Relaxed structures: CsAlC2O6

One point defect at a time was put into CsAlC2O6: Al interstitial; Ar interstitial. The perfect cell has 40 atoms. Its lattice was held, and the atoms relaxed.

CsAlC2O6 (R-3), relaxed in HSE06:
{"group": "R-3", "cell": {"a": 4.731, "c": 20.449}, "sites": [["Al", "3b", 0, 0, 0.5], ["C", "6c", 0, 0, 0.2181], ["Cs", "3a", 0, 0, 0], ["O", "18f", 0.0348, 0.5947, 0.887]]}

A neutral Al interstitial in CsAlC2O6 (R-3), 40-atom cell, spin-polarized, relaxed in HSE06:
41
Lattice="0 5.4625 6.8163 -4.7306 -2.7312 6.8163 4.7306 -2.7312 6.8163" pbc="T T T"
Al -0.013 2.648 3.575
O -1.277 -0.307 4.429
O 0.842 -0.914 4.479
C -0.043 -0.015 4.472
O 0.328 1.2 4.642
Cs -2.307 0.888 6.888
O 2.044 -2.567 9.069
C 2.431 -1.35 9.132
O -1.157 -1.062 9.118
O 1.582 -0.383 9.056
O -0.394 1.445 9.132
O -0.769 3.618 9.133
O -2.812 -2.524 9.175
C -2.405 -1.314 9.225
O 3.678 -1.073 9.152
C 0.024 2.64 9.198
O 1.319 2.833 9.237
O -3.256 -0.368 9.279
Al -0.035 -0.034 10.227
Al -2.262 -3.807 10.366
Al 2.465 1.725 10.363
O 0.842 -3.664 11.236
C 0.1 -2.63 11.218
O 0.605 -1.474 11.188
O -2.008 2.568 11.248
O -1.173 -2.698 11.317
O -1.533 0.408 11.317
O 3.227 0.395 11.318
O 1.09 0.986 11.26
C -2.391 1.353 11.273
O 2.871 3.041 11.336
O -3.637 1.074 11.379
C 2.068 0.483 12.204
Cs -2.353 -1.308 13.532
Cs 4.487 2.615 13.526
Cs 0.224 2.657 13.496
O 1.177 0.225 15.939
O -0.858 1.114 15.851
C -0.082 0.128 15.993
O -0.634 -1.072 16.119
Al 2.359 1.347 16.983

A neutral Al interstitial in CsAlC2O6 (R-3), 40-atom cell, spin-polarized, relaxed in PBEsol:
41
Lattice="0 5.4633 6.7084 -4.7313 -2.7316 6.7084 4.7313 -2.7316 6.7084" pbc="T T T"
Al 0 2.666 3.537
O 0.834 -0.94 4.376
O -1.287 -0.28 4.353
C -0.036 -0.014 4.395
O 0.362 1.2 4.589
Cs -2.292 0.893 6.768
O 2.007 -2.533 8.918
O -2.818 -2.53 8.967
C 2.438 -1.324 9.002
O -1.13 -1.076 8.964
O 3.698 -1.079 9.018
O 1.609 -0.314 8.962
O -0.421 1.449 9
C 0.01 2.65 9.033
O 1.32 2.836 9.044
O -0.779 3.644 8.961
C -2.393 -1.317 9.059
O -3.233 -0.352 9.14
Al -2.272 -3.844 10.144
Al -0.048 -0.032 10.096
Al 2.45 1.673 10.164
C 0.088 -2.64 11.046
O 0.834 -3.685 11.056
O -1.196 -2.709 11.106
O 0.603 -1.472 11.067
O 1.071 1.005 11.139
C -2.389 1.367 11.126
O -1.981 2.582 11.089
O 2.877 3.009 11.13
O -1.543 0.398 11.177
O 3.215 0.373 11.197
O -3.648 1.104 11.237
C 2.055 0.514 12.08
Cs -2.324 -1.336 13.307
Cs 4.456 2.644 13.31
Cs 0.213 2.699 13.288
O -0.857 1.078 15.537
C -0.068 0.096 15.711
O 1.199 0.198 15.672
O -0.615 -1.123 15.848
Al 2.357 1.351 16.705

A neutral Al interstitial in CsAlC2O6 (R-3), 40-atom cell, spin-polarized, relaxed in r2SCAN:
41
Lattice="0 5.4527 6.7943 -4.7222 -2.7264 6.7943 4.7222 -2.7264 6.7943" pbc="T T T"
Al -0.009 2.655 3.576
O 0.841 -0.935 4.432
O -1.277 -0.291 4.398
C -0.033 -0.017 4.44
O 0.359 1.195 4.623
Cs -2.279 0.878 6.851
O 2.011 -2.546 9.041
O -2.807 -2.526 9.105
C 2.427 -1.334 9.121
O -1.136 -1.065 9.094
O 3.682 -1.078 9.134
O 1.591 -0.34 9.072
O -0.41 1.445 9.116
O -0.771 3.631 9.09
C -2.393 -1.313 9.187
C 0.019 2.642 9.162
O 1.324 2.827 9.191
O -3.239 -0.358 9.257
Al -0.044 -0.027 10.221
Al -2.264 -3.83 10.288
Al 2.455 1.682 10.328
O 0.837 -3.668 11.188
O -1.188 -2.699 11.239
C 0.09 -2.629 11.177
O 0.599 -1.465 11.192
O -1.989 2.574 11.218
O -1.54 0.398 11.298
O 3.208 0.363 11.313
O 1.061 1.015 11.254
C -2.388 1.359 11.25
O 2.885 3.017 11.271
O -3.642 1.092 11.358
C 2.039 0.521 12.221
Cs -2.319 -1.33 13.491
Cs 4.477 2.642 13.487
Cs 0.18 2.708 13.467
O -0.852 1.085 15.762
C -0.07 0.101 15.928
O 1.193 0.2 15.882
O -0.622 -1.11 16.069
Al 2.354 1.346 16.919

A neutral Ar interstitial in CsAlC2O6 (R-3), 40-atom cell, relaxed in HSE06:
{"group": "R3", "cell": {"a": 9.461, "c": 20.449}, "sites": [["Al", "3a", 0, 0, 0.995], ["Al", "9b", 0.0022, 0.4966, 0.0016], ["Ar", "3a", 0, 0, 0.157], ["C", "3a", 0, 0, 0.288], ["C", "3a", 0, 0, 0.7169], ["C", "9b", 0.001, 0.5038, 0.7175], ["C", "9b", 0.0024, 0.5067, 0.2808], ["Cs", "3a", 0, 0, 0.5006], ["Cs", "9b", 0.0408, 0.5244, 0.5004], ["O", "9b", 0.01, 0.7182, 0.6126], ["O", "9b", 0.0208, 0.2215, 0.6148], ["O", "9b", 0.0251, 0.1456, 0.2858], ["O", "9b", 0.0484, 0.8628, 0.0455], ["O", "9b", 0.0544, 0.3657, 0.0564], ["O", "9b", 0.1279, 0.6816, 0.0563], ["O", "9b", 0.1501, 0.1097, 0.7198], ["O", "9b", 0.1854, 0.0628, 0.9411]]}

A neutral Ar interstitial in CsAlC2O6 (R-3), 40-atom cell, relaxed in PBEsol:
{"group": "R3", "cell": {"a": 9.463, "c": 20.125}, "sites": [["Al", "3a", 0, 0, 0.4948], ["Al", "9b", 0.0024, 0.496, 0.5016], ["Ar", "3a", 0, 0, 0.6565], ["C", "3a", 0, 0, 0.2176], ["C", "3a", 0, 0, 0.7877], ["C", "9b", 0.001, 0.5045, 0.2181], ["C", "9b", 0.0027, 0.5075, 0.7801], ["Cs", "3a", 0, 0, 0.0009], ["Cs", "9b", 0.0386, 0.5236, 0.0003], ["O", "9b", 0.0086, 0.7153, 0.1117], ["O", "9b", 0.0208, 0.2187, 0.1143], ["O", "9b", 0.0217, 0.1454, 0.7853], ["O", "9b", 0.0447, 0.8593, 0.5459], ["O", "9b", 0.0521, 0.3629, 0.5572], ["O", "9b", 0.1298, 0.6806, 0.5572], ["O", "9b", 0.1507, 0.1119, 0.2206], ["O", "9b", 0.1853, 0.0611, 0.4401]]}

A neutral Ar interstitial in CsAlC2O6 (R-3), 40-atom cell, relaxed in r2SCAN:
{"group": "R3", "cell": {"a": 9.444, "c": 20.383}, "sites": [["Al", "3a", 0, 0, 0.9959], ["Al", "9b", 0.0025, 0.4964, 0.0012], ["Ar", "3a", 0, 0, 0.1571], ["C", "3a", 0, 0, 0.2877], ["C", "3a", 0, 0, 0.7164], ["C", "9b", 0.0009, 0.5044, 0.7177], ["C", "9b", 0.0023, 0.5067, 0.2809], ["Cs", "3a", 0, 0, 0.5008], ["Cs", "9b", 0.0417, 0.5246, 0.5002], ["O", "9b", 0.0095, 0.7161, 0.6123], ["O", "9b", 0.0204, 0.2195, 0.6144], ["O", "9b", 0.0232, 0.1457, 0.2853], ["O", "9b", 0.0454, 0.8602, 0.0464], ["O", "9b", 0.0526, 0.3637, 0.0562], ["O", "9b", 0.1295, 0.6807, 0.0562], ["O", "9b", 0.1506, 0.1114, 0.7194], ["O", "9b", 0.1849, 0.0605, 0.942]]}
